Relaxed surfaces of BaCaSb4 (Pm)

Miller indices refer to the conventional cell with roughly a = 4.8 Å, b = 4.4 Å, c = 9.4 Å, beta = 102.5°. A slab's termination, or an adsorbate's site, needn't be the most stable one. Unless it was free, the lattice is the bulk crystal's, which may come from another functional.

A (10-2) slab (4 Ba, 4 Ca and 16 Sb atoms), relaxed in r2SCAN+rVV10 with the first 12 atoms held:
24
Lattice="4.291 0 0 0 11.8214 0 0 0 29.0803" pbc="T T F"
Sb 2.146 3.162 11.705
Sb 2.146 8.33 12.076
Ca 2.146 11.706 12.154
Ba 0 5.775 13.166
Sb 0 2.23 13.427
Sb 0 9.631 13.57
Sb 2.146 0.106 15.51
Sb 2.146 5.275 15.881
Ca 2.146 8.65 15.959
Ba 0 2.72 16.971
Sb 0 10.996 17.232
Sb 0 6.575 17.375
Sb 2.146 5.98 7.861
Sb 2.146 11.494 7.902
Ca 2.146 2.846 8.57
Ba 0 8.774 9.201
Sb 0 0.602 9.638
Sb 0 5.255 9.667
Sb 2.146 8.861 19.338
Sb 2.146 2.24 19.677
Ca 2.146 5.584 19.768
Ba 0 11.473 20.72
Sb 0 8.007 21.094
Sb 0 3.248 21.305

A (11-2) slab (5 Ba, 5 Ca and 20 Sb atoms), relaxed in r2SCAN+rVV10 with the first 6 atoms held:
30
Lattice="6.4983 0 0 -0.94 10.4332 0 0 0 27.8547" pbc="T T F"
Ba 0.735 2.997 13.594
Sb 2.554 6.044 13.79
Sb -0.308 6.514 13.925
Sb 4.717 9.902 13.897
Sb 3.977 1.837 14.202
Ca 1.495 9.267 14.261
Ba 0.236 0.056 7.947
Sb 4.244 7.197 8.024
Sb 1.951 3.316 8.379
Sb 5.675 3.65 8.362
Sb 2.473 9.314 8.4
Ca 0.919 6.399 8.593
Ba 3.763 1.475 10.788
Sb 2.509 4.839 10.985
Sb 1.188 8.528 10.999
Sb 5.408 4.622 11.058
Ca 4.367 7.737 11.263
Sb 0.466 0.355 11.381
Ba 4.327 4.552 16.584
Sb 2.574 0.934 16.655
Sb 3.306 7.996 16.677
Sb -0.283 7.652 16.79
Ca 5.813 0.423 17.009
Sb 1.034 3.349 17.067
Sb 0.256 9.425 19.245
Sb 3.032 8.975 19.386
Sb 6.215 2.492 19.549
Ca 2.956 1.839 19.614
Ba 1.195 5.916 19.629
Sb 4.457 4.608 20.125

A (10-3) slab (5 Ba, 5 Ca and 20 Sb atoms), relaxed in r2SCAN+rVV10 with the first 9 atoms held:
30
Lattice="4.291 0 0 0 15.2262 0 0 0 29.1102" pbc="T T F"
Sb 2.146 2.613 12.194
Sb 0 11.581 12.347
Sb 0 7.956 13.809
Sb 2.146 13.72 14.416
Ba 0 3.769 14.719
Ca 2.146 10.37 14.726
Sb 2.146 6.497 15.148
Sb 0 0.24 15.302
Sb 0 11.84 16.763
Sb 0 15.107 7.779
Sb 2.146 5.741 8.571
Ba 0 11.206 8.879
Ca 2.146 2.324 9.043
Sb 0 7.575 9.183
Sb 2.146 13.995 9.357
Sb 0 4.106 10.767
Sb 2.146 9.85 11.416
Ca 2.146 6.505 11.726
Ba 0 15.135 11.849
Sb 2.146 2.387 17.269
Ca 2.146 14.22 17.63
Ba 0 7.693 17.672
Sb 0 4.124 18.254
Sb 2.146 10.483 18.28
Sb 0 0.277 19.767
Ca 2.146 2.732 20.385
Sb 2.146 6.329 20.42
Ba 0 11.854 20.62
Sb 0 8.117 21.097
Sb 2.146 14.736 21.572

A (110) slab (5 Ba, 5 Ca and 20 Sb atoms), relaxed in r2SCAN+rVV10 with the first 14 atoms held:
30
Lattice="6.4983 0 0 -1.7714 9.3483 0 0 0 31.1388" pbc="T T F"
Ca 3.497 5.138 12.472
Sb 0.22 5.863 12.57
Sb 1.723 2.332 13.313
Sb 5.359 2.622 13.707
Sb 5.039 7.555 14.255
Ba 1.797 8.846 14.479
Ca 0.664 4.601 15.649
Sb 3.885 5.326 15.747
Sb 5.388 1.795 16.49
Sb 2.525 2.085 16.884
Sb 2.205 7.018 17.432
Ba -1.037 8.309 17.657
Ca 4.329 4.064 18.827
Sb 1.052 4.789 18.925
Sb 4.718 8.197 7.915
Ba 3.248 0.309 8.185
Sb 3.032 6.415 9.327
Ca -0.269 5.694 9.429
Sb 4.636 2.914 10.14
Sb 1.821 3.114 10.512
Ba 0.007 0.04 11.226
Sb 1.513 8.064 11.195
Sb 2.507 1.209 19.895
Sb 6.06 1.509 19.946
Sb -0.409 6.437 20.892
Ba 2.734 7.762 21.034
Ca 1.432 3.625 21.787
Sb 4.376 4.663 22.215
Sb 5.366 1.996 22.768
Sb 2.812 0.925 22.901

A (211) slab (6 Ba, 6 Ca and 24 Sb atoms), relaxed in r2SCAN+rVV10 with the first 14 atoms held:
36
Lattice="9.8725 0 0 2.5641 10.1177 0 0 0 27.015" pbc="T T F"
Ca 3.235 4.225 11.385
Ba 4.913 8.434 11.765
Sb 7.979 6.806 12.184
Sb 4.46 1.264 12.41
Sb 6.288 4.467 12.624
Sb 7.277 0.691 12.824
Ca 9.377 3.35 13.318
Ba 11.055 7.559 13.697
Sb 4.249 5.932 14.116
Sb 0.73 0.39 14.343
Sb 2.557 3.593 14.556
Sb 6.111 9.934 14.756
Ca 5.647 2.476 15.25
Ba 7.325 6.684 15.63
Ba 3.34 9.908 8.051
Sb 5.965 7.84 8.363
Sb 3.744 6.141 8.659
Sb 2.058 2.984 8.761
Sb 4.768 2.258 9.421
Ca 6.746 4.988 9.558
Ba 8.683 9.214 9.801
Sb 11.736 7.592 10.255
Sb 8.254 2.055 10.466
Sb 9.963 5.303 10.543
Sb 1.134 1.515 11.014
Sb 9.349 9.623 16.017
Sb 10.516 5.119 16.204
Sb 8.645 3.011 16.482
Sb 12.109 9.239 16.732
Ca 1.859 1.808 17.047
Sb 5.665 9.022 17.612
Ba 3.682 5.968 17.656
Sb 6.794 4.402 18.251
Sb 4.652 2.586 18.385
Sb 8.366 8.447 18.415
Ca 7.322 1.107 18.626

A (110) slab (10 Ba, 10 Ca and 40 Sb atoms), relaxed in r2SCAN+rVV10 with the first 28 atoms held:
60
Lattice="6.4983 0 0 -3.5429 18.6967 0 0 0 31.6871" pbc="T T F"
Ca 3.497 5.138 13.02
Ca 1.726 14.486 13.02
Sb 0.22 5.863 13.118
Sb -1.551 15.211 13.118
Sb 1.723 2.332 13.861
Sb -0.048 11.68 13.861
Sb 5.359 2.622 14.255
Sb 3.587 11.971 14.255
Sb 5.039 7.555 14.803
Sb 3.267 16.904 14.803
Ba 1.797 8.846 15.028
Ba 0.025 18.194 15.028
Ca 0.664 4.601 16.198
Ca -1.107 13.949 16.198
Sb 3.885 5.326 16.295
Sb 2.114 14.674 16.295
Sb 5.388 1.795 17.039
Sb 3.616 11.143 17.039
Sb 2.525 2.085 17.432
Sb 0.754 11.434 17.432
Sb 2.205 7.018 17.981
Sb 0.434 16.367 17.981
Ba -1.037 8.309 18.205
Ba -2.808 17.657 18.205
Ca 4.329 4.064 19.375
Ca 2.557 13.412 19.375
Sb 1.052 4.789 19.473
Sb -0.72 14.137 19.473
Sb 3.002 13.101 8.226
Sb 4.764 8.158 8.46
Sb -3.258 17.581 8.458
Ba 1.523 9.771 8.625
Ba 3.501 0.221 8.783
Sb 1.67 15.445 9.338
Ca -1.581 15.025 9.804
Sb 3.096 6.38 9.866
Ca -0.205 5.655 9.973
Sb 4.715 2.878 10.834
Sb 2.943 12.086 10.856
Sb 1.877 3.063 11.059
Sb 0.076 12.376 11.078
Sb 1.562 8.029 11.7
Ba -1.69 9.284 11.786
Sb -0.124 17.226 11.768
Ba -3.399 18.612 11.797
Sb 0.717 10.612 20.217
Sb 2.513 1.194 20.447
Sb 4.284 10.844 20.448
Sb 6.052 1.499 20.508
Sb -0.408 6.473 21.422
Ba 2.739 7.884 21.566
Sb -2.156 15.679 21.56
Ba 0.981 17.06 21.596
Ca 1.45 3.619 22.318
Ca -0.3 12.928 22.259
Sb 4.358 4.721 22.752
Sb 2.622 13.833 22.778
Sb 3.791 11.257 23.245
Sb 5.351 2.047 23.316
Sb 2.825 0.919 23.445

A (212) slab (6 Ba, 6 Ca and 24 Sb atoms), relaxed in r2SCAN+rVV10 with the first 14 atoms held:
36
Lattice="9.8725 0 0 -3.5783 11.1608 0 0 0 25.8141" pbc="T T F"
Ca -1.59 8.358 10.907
Sb -0.365 5.264 11.404
Sb 2.452 4.628 11.712
Ba 3.666 1.276 12.009
Sb 3.155 10.762 12.14
Sb 1.463 8.382 12.168
Ca 4.552 7.162 12.659
Sb 5.777 4.068 13.155
Sb 8.594 3.432 13.463
Ba 9.809 0.08 13.761
Sb -2.267 7.186 13.92
Sb -0.576 9.566 13.892
Ca 0.822 5.966 14.41
Sb 2.047 2.872 14.907
Sb 7.161 7.435 8.12
Ba 1.994 3.435 8.473
Sb -1.157 10.734 8.459
Sb 4.678 1.252 8.598
Sb -0.053 6.543 8.656
Ca 1.919 9.407 9.209
Sb 3.414 6.458 9.723
Sb 6.122 5.656 10.018
Ba 7.435 2.42 10.184
Sb 5.145 9.55 10.252
Sb 0.618 0.698 10.367
Sb 4.818 2.365 15.341
Ba 2.616 10.132 15.5
Sb 3.789 6.233 15.683
Sb 5.651 8.363 15.801
Ca 6.955 4.941 16.051
Sb 8.175 1.955 16.214
Sb 0.997 1.264 16.994
Ba -1.237 8.918 17.257
Sb -0.211 5.611 17.589
Ca 2.452 4.113 17.661
Sb 1.982 7.393 17.714

A (11-3) slab (5 Ba, 5 Ca and 20 Sb atoms), relaxed in r2SCAN+rVV10 with the first 11 atoms held:
30
Lattice="6.4983 0 0 -2.6029 12.2068 0 0 0 27.2169" pbc="T T F"
Ca 3.497 3.819 11.556
Sb 1.374 7.068 11.903
Sb 0.22 4.388 12.017
Ba 4.63 8.053 12.767
Sb 2.785 11.08 13.246
Sb -0.078 11.123 13.734
Ca 0.664 1.707 13.989
Sb 5.039 4.955 14.337
Sb 3.885 2.275 14.45
Ba 1.797 5.94 15.2
Sb -0.048 8.968 15.68
Ba 0.24 0.11 8.014
Sb 4.73 2.907 8.575
Sb 1.886 3.057 8.936
Sb 4.452 8.98 9.205
Ca -0.429 5.957 9.305
Sb 2.86 6.6 9.447
Ba 1.148 10.046 10.318
Sb 1.791 0.921 10.913
Sb 5.303 1.128 11.057
Sb 3.428 9.201 15.881
Ca 1.577 11.861 16.508
Sb 0.916 0.233 16.756
Sb 2.327 2.798 16.855
Ba 5.59 3.53 17.712
Sb 0.133 7.053 18.179
Sb 2.756 7.912 18.519
Ca -1.211 9.937 18.627
Sb 6.218 0.358 19.413
Sb 1.779 10.458 19.517

A (10-4) slab (5 Ba, 5 Ca and 20 Sb atoms), relaxed in r2SCAN+rVV10 with the first 11 atoms held:
30
Lattice="4.291 0 0 0 19.3375 0 0 0 26.9318" pbc="T T F"
Ba 0 14.924 12.046
Sb 2.146 17.685 12.053
Sb 2.146 9.665 12.552
Sb 0 3.876 12.833
Sb 0 11.525 13.161
Ca 2.146 6.402 13.371
Sb 2.146 2.638 14.379
Ba 0 19.214 14.372
Sb 2.146 13.955 14.879
Sb 0 8.166 15.159
Sb 0 15.815 15.487
Sb 2.146 0.765 7.981
Sb 0 14.37 8.056
Sb 0 2.654 8.227
Ca 2.146 16.946 8.968
Sb 2.146 13.446 9.735
Ba 0 10.626 9.795
Sb 2.146 5.362 10.273
Sb 0 18.963 10.42
Sb 0 7.218 10.738
Ca 2.146 2.134 10.975
Ca 2.146 10.763 15.604
Ba 0 4.145 16.569
Sb 2.146 7.011 16.882
Sb 2.146 18.19 17.328
Sb 0 12.402 17.553
Sb 0 0.693 17.764
Ca 2.146 14.907 17.862
Ba 0 9.13 18.693
Sb 2.146 11.912 19.458

A (012) slab (5 Ba, 5 Ca and 20 Sb atoms), relaxed in r2SCAN+rVV10 with the first 12 atoms held:
30
Lattice="4.8801 0 0 -2.3588 12.5943 0 0 0 30.3537" pbc="T T F"
Sb -0.065 11.588 12.812
Ca 2.771 2.379 13.032
Ba 2.392 6.761 14.181
Sb 2.89 10.384 14.623
Sb -0.057 4.341 14.859
Sb 0.294 1.452 15.101
Sb -0.065 8.665 15.953
Ca 0.412 12.049 16.173
Ba 2.392 3.837 17.322
Sb 2.89 7.46 17.763
Sb -0.057 1.417 17.999
Sb -2.065 11.122 18.241
Ba 4.748 0.164 7.946
Sb 0.393 3.698 8.511
Sb -0.026 10.368 8.527
Sb 0.116 7.592 8.765
Sb 2.273 1.964 9.723
Ca 2.654 5.42 9.863
Ba 2.438 9.698 10.91
Sb 0.352 0.68 11.549
Sb -0.012 7.227 11.637
Sb 0.228 4.336 11.754
Sb -0.052 5.771 18.956
Ca 0.339 9.135 19.446
Ba 2.511 0.891 20.613
Sb 2.833 4.482 20.847
Sb 2.594 11.001 21.166
Sb 2.797 8.257 21.472
Ca 0.393 6.341 22.084
Sb 0.081 3.148 22.162

A (212) slab (6 Ba, 6 Ca and 24 Sb atoms), relaxed in r2SCAN+rVV10 with the first 15 atoms held:
36
Lattice="9.8725 0 0 -3.5783 11.1608 0 0 0 26.0131" pbc="T T F"
Sb 1.134 1.04 11.106
Ba -1.23 8.849 11.404
Sb 1.837 7.174 11.534
Sb 0.145 4.794 11.563
Ca 3.235 3.574 12.053
Sb 4.46 0.481 12.55
Sb 3.698 11.005 12.858
Ba 4.913 7.653 13.155
Sb 6.288 3.598 13.315
Sb -1.893 5.978 13.286
Ca -0.495 2.378 13.805
Sb -2.849 10.445 14.302
Sb -0.032 9.809 14.61
Ba 1.183 6.457 14.907
Sb 2.557 2.402 15.066
Sb -0.256 8.827 7.863
Ba -2.847 10.935 7.938
Sb 7.405 7.061 7.975
Ca 0.709 6.02 8.732
Sb 2.063 2.901 9.112
Sb 4.797 2.17 9.589
Ba 2.456 10.049 9.603
Sb 3.786 6.072 9.708
Sb 5.57 8.374 9.799
Ca 6.756 4.735 10.358
Sb 8.229 1.64 10.764
Sb 4.32 4.702 15.2
Ca 5.682 1.356 15.435
Sb 3.232 9.471 15.926
Sb 5.953 8.758 16.357
Ba 7.406 5.337 16.747
Sb 0.652 3.649 16.919
Sb 8.387 1.82 17.012
Ca 1.235 0.318 17.203
Sb -0.492 8.63 17.296
Sb 2.136 8.016 18.013

A (10-4) slab (5 Ba, 5 Ca and 20 Sb atoms), relaxed in r2SCAN+rVV10 with the first 12 atoms held:
30
Lattice="4.291 0 0 0 19.3375 0 0 0 27.7592" pbc="T T F"
Sb 2.146 2.638 11.773
Ba 0 19.214 11.766
Sb 2.146 13.955 12.272
Sb 0 8.166 12.552
Sb 0 15.815 12.88
Ca 2.146 10.692 13.09
Ba 0 4.167 14.092
Sb 2.146 6.928 14.099
Sb 2.146 18.245 14.598
Sb 0 12.456 14.879
Sb 0 0.768 15.207
Ca 2.146 14.982 15.417
Sb 0 18.479 7.788
Ca 2.146 1.643 8.786
Ba 0 14.832 9.544
Sb 2.146 17.661 9.529
Sb 0 3.89 9.808
Sb 2.146 9.478 10.082
Sb 0 11.365 10.397
Ca 2.146 6.155 10.924
Ba 0 8.441 16.458
Sb 2.146 11.34 16.591
Sb 2.146 3.059 17.091
Sb 0 16.656 17.265
Sb 0 4.867 17.545
Ca 2.146 19.126 17.589
Ba 0 13.267 18.62
Sb 2.146 16.142 19.157
Sb 2.146 8.116 19.515
Sb 0 9.954 19.62

A (100) slab (3 Ba, 3 Ca and 12 Sb atoms), relaxed in r2SCAN+rVV10 with the first 6 atoms held:
18
Lattice="4.291 0 0 0 9.5147 0 0 0 29.3605" pbc="T T F"
Ba 0 1.158 12.628
Sb 2.146 7.936 13.842
Sb 0 5.005 14.514
Sb 2.146 3.03 14.658
Sb 0 8.754 15.62
Ca 2.146 6.328 16.733
Ba 0 0.137 8.188
Sb 2.146 6.797 9.078
Sb 0 3.817 9.462
Sb 2.146 1.963 10.066
Sb 0 7.579 10.865
Ca 2.146 5.068 11.887
Ba 0 2.405 17.492
Sb 2.146 9.163 18.444
Sb 0 5.628 19.055
Sb 2.146 3.95 20.08
Sb 0 0.231 20.326
Ca 2.146 7.173 20.784

A (121) slab (6 Ba, 6 Ca and 24 Sb atoms), relaxed in r2SCAN+rVV10 with the first 16 atoms held:
36
Lattice="10.4755 0 0 -4.1069 9.8392 0 0 0 27.4895" pbc="T T F"
Sb -1.248 8.756 11.401
Sb 5.332 1.934 11.646
Ba 7.53 5.611 11.56
Sb 4.909 7.882 12.098
Ca 3.231 4.377 12.376
Sb 1.826 1.332 12.641
Sb -0.074 4.406 13.274
Ba 8.705 1.26 13.433
Sb 2.399 7.423 13.518
Sb 6.084 3.532 13.971
Ca 4.405 0.026 14.248
Sb -1.106 6.82 14.514
Sb 1.101 0.055 15.147
Ba 5.772 6.749 15.306
Sb 3.574 3.072 15.391
Sb 3.151 9.02 15.844
Sb 6.286 0.669 8.1
Sb 3.582 0.082 8.89
Ca 4.662 3.357 8.968
Ba 6.204 9.753 9.477
Sb 4.59 6.495 9.682
Sb 1.678 2.873 9.946
Sb 7.667 2.369 10.012
Ca 2.035 8.408 10.51
Sb 0.601 5.456 10.772
Ca 1.574 5.686 16.109
Sb 0.031 2.736 16.401
Sb -1.521 5.34 16.918
Ba 6.809 2.46 17.337
Sb 0.644 8.675 17.39
Sb 4.078 4.638 17.761
Sb -3.173 8.84 17.888
Ca 2.808 1.584 18.189
Sb -0.42 1.345 18.848
Ba 3.915 8.043 19.058
Sb 5.352 0.313 19.657

A (121) slab (6 Ba, 6 Ca and 24 Sb atoms), relaxed in r2SCAN+rVV10 with the first 16 atoms held:
36
Lattice="10.4755 0 0 -4.1069 9.8392 0 0 0 27.4895" pbc="T T F"
Sb -1.248 8.756 11.401
Sb 5.332 1.934 11.646
Ba 7.53 5.611 11.56
Sb 4.909 7.882 12.098
Ca 3.231 4.377 12.376
Sb 1.826 1.332 12.641
Sb -0.074 4.406 13.274
Ba 8.705 1.26 13.433
Sb 2.399 7.423 13.518
Sb 6.084 3.532 13.971
Ca 4.405 0.026 14.248
Sb -1.106 6.82 14.514
Sb 1.101 0.055 15.147
Ba 5.772 6.749 15.306
Sb 3.574 3.072 15.391
Sb 3.151 9.02 15.844
Sb 6.259 0.676 8.087
Sb 3.562 0.11 8.899
Ca 4.668 3.378 8.973
Ba 6.213 9.761 9.486
Sb 4.586 6.509 9.678
Sb 1.681 2.888 9.945
Sb 7.662 2.359 9.997
Ca 2.031 8.433 10.518
Sb 0.6 5.482 10.781
Ca 1.579 5.675 16.1
Sb -0.042 2.74 16.363
Sb -1.483 5.411 16.967
Ba 6.834 2.478 17.329
Sb 0.623 8.697 17.378
Sb 4.082 4.637 17.764
Sb -3.145 8.836 17.869
Ca 2.793 1.611 18.187
Sb -0.396 1.346 18.841
Ba 3.931 8.064 19.051
Sb 5.349 0.321 19.642

A (014) slab (6 Ba, 6 Ca and 24 Sb atoms), relaxed in r2SCAN+rVV10 with the first 12 atoms held:
36
Lattice="4.8801 0 0 -2.3588 19.4826 0 0 0 27.0529" pbc="T T F"
Sb 0.294 10.389 11.96
Ca 2.771 8.153 12.331
Sb 0.369 3.297 12.357
Sb -0.057 13.202 12.663
Ba 2.392 15.712 12.802
Sb 2.294 1.24 13.062
Sb 0.294 6.609 13.991
Ca 2.771 4.373 14.361
Sb -1.99 18.999 14.388
Sb -0.057 9.422 14.693
Ba 2.392 11.932 14.832
Sb -0.065 16.942 15.093
Sb 0.045 18.12 8.017
Sb 2.334 1.399 8.515
Sb 0.31 10.922 8.53
Ba -0.124 3.837 8.729
Ca 2.522 15.965 8.77
Sb 2.183 8.806 8.977
Sb 0.302 13.761 9.725
Ca 2.753 11.752 10.44
Sb 0.336 7.121 10.452
Ba 4.798 0.082 10.675
Sb 0.002 16.977 10.657
Sb 2.263 5.04 11.02
Sb 0.28 2.694 16.154
Sb 2.842 15.212 16.347
Ca 2.704 0.324 16.644
Ba 2.557 8.115 16.844
Sb 0.121 5.544 16.876
Sb -0.128 13.212 17.118
Ca 0.376 16.353 18.224
Sb -2.093 18.321 18.317
Ba 2.596 3.918 18.705
Sb 0.324 9.803 18.768
Sb 3.071 11.556 18.813
Sb 0.136 1.564 18.905

A (104) slab (6 Ba, 6 Ca and 24 Sb atoms), relaxed in r2SCAN+rVV10 with the first 15 atoms held:
36
Lattice="4.291 0 0 0 23.7417 0 0 0 28.0436" pbc="T T F"
Sb 0 11.347 12.113
Sb 2.146 21.866 12.301
Sb 0 3.702 12.536
Ba 0 19.118 12.565
Ca 2.146 6.268 12.823
Sb 2.146 13.933 13.584
Sb 0 15.844 14.007
Sb 2.146 2.622 14.196
Sb 0 8.199 14.43
Ba 0 23.615 14.459
Ca 2.146 10.766 14.718
Sb 2.146 18.43 15.479
Sb 0 20.341 15.902
Sb 2.146 7.119 16.091
Sb 0 12.696 16.325
Sb 2.146 0.081 7.985
Sb 0 1.979 8.097
Sb 0 18.154 8.639
Ca 2.146 20.79 9.301
Sb 2.146 4.825 9.917
Sb 0 6.71 10.036
Sb 2.146 17.42 10.413
Sb 0 22.948 10.539
Ba 0 14.629 10.746
Ca 2.146 1.727 10.871
Sb 2.146 9.424 11.763
Ba 0 4.291 16.224
Ca 2.146 15.247 16.54
Sb 2.146 22.882 17.504
Sb 0 1.005 17.782
Ba 0 9.303 17.829
Sb 2.146 11.945 18.309
Sb 0 17.16 18.294
Ca 2.146 19.686 18.351
Ba 0 14.103 19.909
Sb 2.146 16.966 20.262

A (10-3) slab (5 Ba, 5 Ca and 20 Sb atoms), relaxed in r2SCAN+rVV10 with the first 11 atoms held:
30
Lattice="4.291 0 0 0 15.3558 0 0 0 30.2445" pbc="T T F"
Sb 0 15.179 12.599
Sb 0 4.141 13.556
Sb 2.146 10.386 13.759
Ba 0 7.64 14.181
Ca 2.146 13.636 14.671
Sb 2.146 1.567 15.048
Sb 0 11.276 15.528
Sb 0 0.238 16.486
Sb 2.146 6.483 16.688
Ba 0 3.737 17.111
Ca 2.146 9.733 17.6
Sb 2.146 3.195 7.647
Ba 0 0.48 8.517
Ca 2.146 6.116 9.082
Sb 2.146 9.309 9.098
Sb 0 3.702 9.577
Sb 0 8.097 10.629
Sb 2.146 14.325 10.726
Ba 0 11.519 11.231
Ca 2.146 2.241 11.81
Sb 2.146 5.502 12.208
Sb 2.146 13.011 17.991
Sb 0 7.347 18.536
Sb 0 11.687 19.486
Sb 2.146 2.505 19.567
Ba 0 15.124 20.023
Ca 2.146 5.747 20.478
Sb 2.146 9.021 20.764
Sb 0 3.135 21.38
Sb 0 7.893 22.268

A (001) slab (4 Ba, 4 Ca and 16 Sb atoms), relaxed in r2SCAN+rVV10 with the first 12 atoms held:
24
Lattice="6.4983 0 0 0.8314 6.4449 0 0 0 34.2353" pbc="T T F"
Ca 3.497 0.218 13.127
Ca 0.664 3.441 13.127
Sb 0.22 0.194 13.858
Sb 3.885 3.416 13.858
Sb 5.039 1.574 15.808
Sb 2.205 4.796 15.808
Ba 1.797 1.58 17.118
Ba 5.461 4.802 17.118
Sb 3.616 3.18 19.718
Sb 7.281 6.402 19.718
Sb 3.587 0.297 20.07
Sb 0.754 3.52 20.07
Ba 7.223 6.351 8.331
Sb 5.237 4.605 10.391
Sb 1.841 1.619 10.495
Sb 5.365 1.801 10.926
Sb 2.473 5.09 10.926
Ca 5.374 1.899 22.364
Ca 2.571 5.087 22.364
Sb 5.785 5.087 23.017
Sb 2.139 1.881 23.183
Sb 6.919 3.344 25.021
Sb 4.201 6.435 25.021
Ba 0.157 0.138 25.906

A (010) slab with N added as an adsorbate (4 Ba, 4 Ca, 1 N and 16 Sb atoms), relaxed in RPBE with the first 15 atoms held:
25
Lattice="4.9783 0 0 0.2593 18.7687 0 0 0 24.6031" pbc="T T F"
Sb 2.809 17.071 6.474
Ca 0.358 14.874 6.687
Sb 2.758 12.455 6.891
Ba 2.585 9.217 8.641
Sb 5.056 12.051 8.605
Ba 0.327 18.687 8.564
Sb 0.195 6.382 8.833
Sb 2.907 15.43 8.818
Sb 2.673 2.687 9.296
Sb 0.393 3.051 11.052
Ca 2.83 5.364 11.052
Sb 4.994 8.054 11.052
Sb 3.011 12.436 11.052
Ca 0.471 14.748 11.052
Sb 2.635 17.439 11.052
Sb 0.465 12.5 13.072
Ba 4.895 0.096 13.312
Sb 0.253 6.112 13.286
N 0.691 14.576 13.318
Sb 2.617 15.383 13.353
Ba 2.635 9.261 13.524
Sb 2.409 2.78 13.556
Sb 0.107 3.047 15.339
Ca 2.694 5.557 15.409
Sb 0.146 7.805 15.6

A (010) slab with N added as an adsorbate (4 Ba, 4 Ca, 1 N and 16 Sb atoms), relaxed in RPBE with the first 15 atoms held:
25
Lattice="4.9783 0 0 0.2593 18.7687 0 0 0 24.6031" pbc="T T F"
Sb 2.809 17.071 6.474
Ca 0.358 14.874 6.687
Sb 2.758 12.455 6.891
Ba 2.585 9.217 8.641
Sb 5.056 12.051 8.605
Ba 0.327 18.687 8.564
Sb 0.195 6.382 8.833
Sb 2.907 15.43 8.818
Sb 2.673 2.687 9.296
Sb 0.393 3.051 11.052
Ca 2.83 5.364 11.052
Sb 4.994 8.054 11.052
Sb 3.011 12.436 11.052
Ca 0.471 14.748 11.052
Sb 2.635 17.439 11.052
Sb 0.306 12.077 12.826
Sb 2.866 15.629 13.178
Ba 5.175 18.476 13.372
Ba 2.632 9.305 13.457
Sb 2.428 2.432 13.578
Sb 0.174 6.064 13.563
Sb 0.148 2.74 15.437
N 5.032 4.791 15.414
Ca 2.615 5.387 15.55
Sb 0.132 8.029 15.602

A (010) slab with N added as an adsorbate (4 Ba, 4 Ca, 1 N and 16 Sb atoms), relaxed in RPBE with the first 15 atoms held:
25
Lattice="4.9783 0 0 0.2593 18.7687 0 0 0 24.6031" pbc="T T F"
Sb 2.809 17.071 6.474
Ca 0.358 14.874 6.687
Sb 2.758 12.455 6.891
Ba 2.585 9.217 8.641
Sb 5.056 12.051 8.605
Ba 0.327 18.687 8.564
Sb 0.195 6.382 8.833
Sb 2.907 15.43 8.818
Sb 2.673 2.687 9.296
Sb 0.393 3.051 11.052
Ca 2.83 5.364 11.052
Sb 4.994 8.054 11.052
Sb 3.011 12.436 11.052
Ca 0.471 14.748 11.052
Sb 2.635 17.439 11.052
N 1.876 11.53 12.54
Sb 5.048 12.217 13.174
Sb 2.74 15.694 13.248
Sb 0.241 6.056 13.282
Ba 5.137 18.567 13.449
Sb 2.369 2.629 13.521
Ba 2.585 9.252 13.582
Sb 0.067 2.955 15.275
Ca 2.674 5.419 15.426
Sb 0.144 7.598 15.683

A (010) slab (4 Ba, 4 Ca and 16 Sb atoms), relaxed in RPBE with the first 15 atoms held:
24
Lattice="4.9783 0 0 0.2593 18.7687 0 0 0 24.6031" pbc="T T F"
Sb 2.809 17.071 6.474
Ca 0.358 14.874 6.687
Sb 2.758 12.455 6.891
Ba 2.585 9.217 8.641
Sb 5.056 12.051 8.605
Ba 0.327 18.687 8.564
Sb 0.195 6.382 8.833
Sb 2.907 15.43 8.818
Sb 2.673 2.687 9.296
Sb 0.393 3.051 11.052
Ca 2.83 5.364 11.052
Sb 4.994 8.054 11.052
Sb 3.011 12.436 11.052
Ca 0.471 14.748 11.052
Sb 2.635 17.439 11.052
Sb 0.309 12.116 12.846
Sb 0.284 6.061 13.285
Sb 2.811 15.776 13.279
Sb 2.42 2.673 13.491
Ba 2.686 9.315 13.529
Ba 5.2 18.598 13.469
Sb 0.133 3.068 15.235
Ca 2.718 5.504 15.414
Sb 0.189 7.702 15.625

A (010) slab with H added as an adsorbate (4 Ba, 4 Ca, 1 H and 16 Sb atoms), relaxed in RPBE with the first 15 atoms held:
25
Lattice="4.9783 0 0 0.2593 18.7687 0 0 0 24.6031" pbc="T T F"
Sb 2.809 17.071 6.474
Ca 0.358 14.874 6.687
Sb 2.758 12.455 6.891
Ba 2.585 9.217 8.641
Sb 5.056 12.051 8.605
Ba 0.327 18.687 8.564
Sb 0.195 6.382 8.833
Sb 2.907 15.43 8.818
Sb 2.673 2.687 9.296
Sb 0.393 3.051 11.052
Ca 2.83 5.364 11.052
Sb 4.994 8.054 11.052
Sb 3.011 12.436 11.052
Ca 0.471 14.748 11.052
Sb 2.635 17.439 11.052
Sb 0.314 12.145 12.867
Sb 0.301 6.069 13.286
Sb 2.822 15.701 13.363
Ba 5.163 18.697 13.384
Sb 2.411 2.717 13.514
Ba 2.692 9.338 13.505
H 2.55 17.236 14.29
Sb 0.125 3.082 15.262
Ca 2.728 5.538 15.423
Sb 0.196 7.729 15.615

A (010) slab with H added as an adsorbate (4 Ba, 4 Ca, 1 H and 16 Sb atoms), relaxed in RPBE with the first 15 atoms held:
25
Lattice="4.9783 0 0 0.2593 18.7687 0 0 0 24.6031" pbc="T T F"
Sb 2.809 17.071 6.474
Ca 0.358 14.874 6.687
Sb 2.758 12.455 6.891
Ba 2.585 9.217 8.641
Sb 5.056 12.051 8.605
Ba 0.327 18.687 8.564
Sb 0.195 6.382 8.833
Sb 2.907 15.43 8.818
Sb 2.673 2.687 9.296
Sb 0.393 3.051 11.052
Ca 2.83 5.364 11.052
Sb 4.994 8.054 11.052
Sb 3.011 12.436 11.052
Ca 0.471 14.748 11.052
Sb 2.635 17.439 11.052
Sb 0.271 12.214 12.899
Ba 4.791 0.155 13.326
Sb 0.295 6.109 13.303
Ba 2.683 9.414 13.479
Sb 2.399 15.964 13.511
Sb 2.352 2.847 13.577
H 0.641 16.308 13.587
Sb 0.064 3.214 15.3
Ca 2.712 5.674 15.462
Sb 0.183 7.829 15.597
